Relaxed structures: P63/mmc C(0001) on P-3m1 Mg3Sb2(10-11)

14 cells of C(0001) on 2 of Mg3Sb2(10-11), with [01-10] along [2-1-1-3]; the film is strained by +3.3% and −0.8% in the plane and +0.4% along its normal. The learned potential PET-MAD placed the film on the substrate, for up to three pairs of terminations. DFT then relaxed up to 6 Å on each side of the interface, with the rest of the substrate held and the rest of the film rigid, and the same atoms of each slab alone.

The interface (C112Mg42Sb28), relaxed in r2SCAN+rVV10:
182
Lattice="2.2795 8.2143 0 -9.1181 0 0 0 0 50.4" pbc="T T F"
Mg -4.562 1.534 7.257
Mg -0.003 1.534 7.257
Sb -6.842 3.074 7.626
Sb -2.283 3.074 7.626
Mg -4.56 5.121 8.312
Mg -0.001 5.121 8.312
Sb -6.842 7.112 8.268
Sb -2.283 7.112 8.268
Mg -6.842 0.375 9.107
Mg -2.283 0.375 9.107
Mg -6.836 3.335 10.458
Mg -2.277 3.335 10.458
Sb -4.561 4.881 11.184
Sb -0.001 4.881 11.184
Mg -6.835 6.996 11.391
Mg -2.275 6.996 11.391
Sb -6.839 0.794 11.89
Sb -2.28 0.794 11.89
Mg -4.559 2.308 12.56
Mg 0 2.308 12.56
Mg -4.559 5.255 13.947
Mg 0 5.255 13.947
Sb -6.839 6.769 14.618
Sb -2.28 6.769 14.618
Mg -6.839 0.623 14.985
Mg -2.28 0.623 14.985
Sb -4.559 2.692 15.352
Sb 0 2.692 15.352
Mg -6.839 4.206 16.023
Mg -2.279 4.206 16.023
Mg -6.839 7.153 17.409
Mg -2.279 7.153 17.409
Sb -6.839 0.453 18.08
Sb -2.279 0.453 18.08
Mg -4.559 2.521 18.447
Mg 0 2.521 18.447
Sb -6.839 4.589 18.814
Sb -2.279 4.589 18.814
Mg -4.559 6.104 19.485
Mg 0 6.104 19.485
Mg -6.839 0.836 20.872
Mg -2.28 0.836 20.872
Sb -4.559 2.35 21.542
Sb 0 2.35 21.542
Mg -6.839 4.419 21.909
Mg -2.279 4.419 21.909
Sb -4.559 6.487 22.276
Sb 0 6.487 22.276
Mg -6.839 8.002 22.947
Mg -2.279 8.002 22.947
Mg -4.559 2.734 24.334
Mg 0 2.734 24.334
Sb -6.846 4.247 25.016
Sb -2.284 4.25 25.015
Mg -4.56 6.245 25.595
Mg -0.002 6.251 25.589
Sb -4.554 0.154 25.705
Sb 0.002 0.151 25.699
Mg -6.841 1.692 26.415
Mg -2.276 1.697 26.416
Mg -6.858 4.637 27.829
Mg -2.275 4.637 27.829
Mg -6.846 8.113 28.579
Mg -2.286 8.113 28.586
Sb -4.568 6.105 28.712
Sb -0.009 6.115 28.735
Sb -6.852 1.954 29.203
Sb -2.27 1.962 29.205
Mg -4.569 3.457 29.734
Mg -0.004 3.483 29.808
C -0.054 3.482 32.729
C -7.763 3.874 32.745
C -1.092 4.466 32.732
C -4.939 4.657 32.734
C -3.533 5.048 32.736
C -7.38 5.245 32.732
C -5.975 5.639 32.727
C -0.704 5.835 32.731
C 0.702 6.223 32.728
C -3.147 6.417 32.731
C -1.743 6.812 32.736
C -5.591 7.007 32.728
C -4.185 7.396 32.738
C 1.086 7.59 32.742
C -6.628 7.984 32.736
C -1.357 8.178 32.745
C -2.232 0.353 32.762
C -6.08 0.55 32.758
C -4.674 0.937 32.755
C -8.522 1.137 32.769
C -7.117 1.528 32.776
C -1.847 1.721 32.777
C -0.443 2.111 32.763
C -4.285 2.308 32.765
C -2.88 2.701 32.776
C -6.731 2.894 32.773
C -5.327 3.287 32.756
C -2.496 4.069 32.752
C -7.551 0.092 36.105
C -2.278 0.287 36.105
C -0.874 0.68 36.107
C -4.723 0.871 36.103
C -3.319 1.264 36.109
C -7.167 1.461 36.108
C -5.761 1.849 36.107
C -0.488 2.046 36.108
C -8.203 2.441 36.104
C -2.934 2.631 36.108
C -1.529 3.022 36.105
C -5.375 3.217 36.106
C -3.97 3.611 36.105
C -7.816 3.81 36.103
C -6.411 4.196 36.102
C -1.141 4.392 36.1
C 0.264 4.788 36.1
C -3.582 4.981 36.103
C -2.177 5.372 36.103
C -6.026 5.564 36.102
C -4.622 5.958 36.102
C 0.651 6.155 36.103
C -7.062 6.545 36.102
C -1.794 6.739 36.103
C -0.388 7.131 36.102
C -4.236 7.325 36.105
C -2.831 7.717 36.102
C -6.678 7.915 36.106
C -3.625 0.113 39.461
C -2.218 0.503 39.46
C -6.067 0.7 39.461
C -4.661 1.09 39.46
C -8.51 1.287 39.461
C -7.103 1.676 39.46
C -1.834 1.873 39.461
C -0.427 2.263 39.46
C -4.276 2.46 39.461
C -2.87 2.85 39.46
C -6.719 3.047 39.461
C -5.312 3.437 39.46
C -0.043 3.634 39.461
C -7.754 4.023 39.46
C -2.485 4.22 39.461
C -1.079 4.61 39.46
C -4.927 4.807 39.461
C -3.521 5.197 39.46
C -7.37 5.394 39.461
C -5.963 5.784 39.46
C -0.694 5.981 39.461
C 0.712 6.37 39.46
C -3.136 6.567 39.461
C -1.73 6.957 39.46
C -5.579 7.154 39.461
C -4.172 7.544 39.46
C 1.097 7.741 39.461
C -6.615 8.13 39.46
C -7.535 0.299 42.992
C -2.266 0.496 42.992
C -0.859 0.886 42.992
C -4.708 1.083 42.992
C -3.302 1.473 42.992
C -7.151 1.67 42.992
C -5.744 2.06 42.992
C -0.475 2.257 42.992
C -8.186 2.646 42.992
C -2.917 2.843 42.992
C -1.511 3.233 42.992
C -5.359 3.43 42.992
C -3.953 3.82 42.992
C -7.802 4.017 42.992
C -6.395 4.407 42.992
C -1.126 4.604 42.992
C 0.28 4.993 42.992
C -3.568 5.19 42.992
C -2.162 5.58 42.992
C -6.011 5.777 42.992
C -4.604 6.167 42.992
C 0.665 6.364 42.992
C -7.047 6.753 42.992
C -1.777 6.951 42.992
C -0.371 7.34 42.992
C -4.22 7.537 42.992
C -2.813 7.927 42.992
C -6.662 8.124 42.992

The strained slab of P63/mmc C(0001) alone (C112), relaxed in r2SCAN+rVV10:
112
Lattice="2.2795 8.2143 0 -9.1181 0 0 0 0 24" pbc="T T F"
C -2.276 0.379 6.925
C -6.122 0.573 6.92
C -4.717 0.961 6.924
C -8.561 1.159 6.922
C -7.158 1.553 6.925
C -1.884 1.746 6.923
C -0.479 2.138 6.924
C -4.327 2.327 6.92
C -2.923 2.724 6.926
C -6.769 2.92 6.92
C -5.363 3.308 6.924
C -0.093 3.505 6.922
C -7.806 3.899 6.923
C -2.535 4.094 6.92
C -1.129 4.485 6.925
C -4.983 4.679 6.921
C -3.577 5.071 6.926
C -7.423 5.268 6.921
C -6.019 5.659 6.924
C -0.743 5.853 6.921
C 0.66 6.248 6.925
C -3.189 6.44 6.921
C -1.783 6.827 6.924
C -5.631 7.025 6.921
C -4.228 7.419 6.924
C 1.045 7.617 6.921
C -6.668 8.006 6.926
C -1.401 8.196 6.922
C -7.591 0.043 10.333
C -2.318 0.243 10.331
C -0.913 0.632 10.333
C -4.759 0.827 10.331
C -3.357 1.222 10.332
C -7.2 1.411 10.328
C -5.796 1.805 10.332
C -0.527 2 10.33
C -8.239 2.391 10.332
C -2.967 2.588 10.33
C -1.563 2.981 10.333
C -5.412 3.173 10.332
C -4.007 3.565 10.332
C -7.853 3.761 10.331
C -6.448 4.152 10.333
C -1.172 4.346 10.332
C 0.23 4.743 10.332
C -3.615 4.932 10.33
C -2.21 5.322 10.332
C -6.059 5.519 10.329
C -4.654 5.913 10.331
C 0.617 6.111 10.328
C -7.096 6.499 10.333
C -1.829 6.691 10.329
C -0.426 7.088 10.331
C -4.268 7.283 10.33
C -2.863 7.673 10.333
C -6.716 7.867 10.332
C -2.226 0.336 13.744
C -6.075 0.533 13.744
C -4.668 0.923 13.744
C -8.517 1.12 13.744
C -7.11 1.509 13.744
C -1.841 1.706 13.744
C -0.435 2.096 13.744
C -4.284 2.293 13.744
C -2.877 2.683 13.744
C -6.726 2.88 13.744
C -5.319 3.27 13.744
C -0.05 3.467 13.744
C -7.762 3.856 13.744
C -2.492 4.053 13.744
C -1.086 4.443 13.744
C -4.935 4.64 13.744
C -3.528 5.03 13.744
C -7.377 5.227 13.744
C -5.971 5.617 13.744
C -0.701 5.814 13.744
C 0.705 6.203 13.744
C -3.144 6.4 13.744
C -1.737 6.79 13.744
C -5.586 6.987 13.744
C -4.18 7.377 13.744
C 1.09 7.574 13.744
C -6.622 7.963 13.744
C -1.353 8.161 13.744
C -7.543 0.133 17.275
C -2.273 0.33 17.275
C -0.867 0.719 17.275
C -4.715 0.916 17.275
C -3.309 1.306 17.275
C -7.158 1.503 17.275
C -5.751 1.893 17.275
C -0.482 2.09 17.275
C -8.194 2.479 17.275
C -2.924 2.676 17.275
C -1.518 3.066 17.275
C -5.367 3.263 17.275
C -3.96 3.653 17.275
C -7.809 3.85 17.275
C -6.403 4.24 17.275
C -1.133 4.437 17.275
C 0.273 4.826 17.275
C -3.576 5.023 17.275
C -2.169 5.413 17.275
C -6.018 5.61 17.275
C -4.612 6 17.275
C 0.658 6.197 17.275
C -7.054 6.587 17.275
C -1.785 6.784 17.275
C -0.378 7.173 17.275
C -4.227 7.37 17.275
C -2.821 7.76 17.275
C -6.669 7.957 17.275
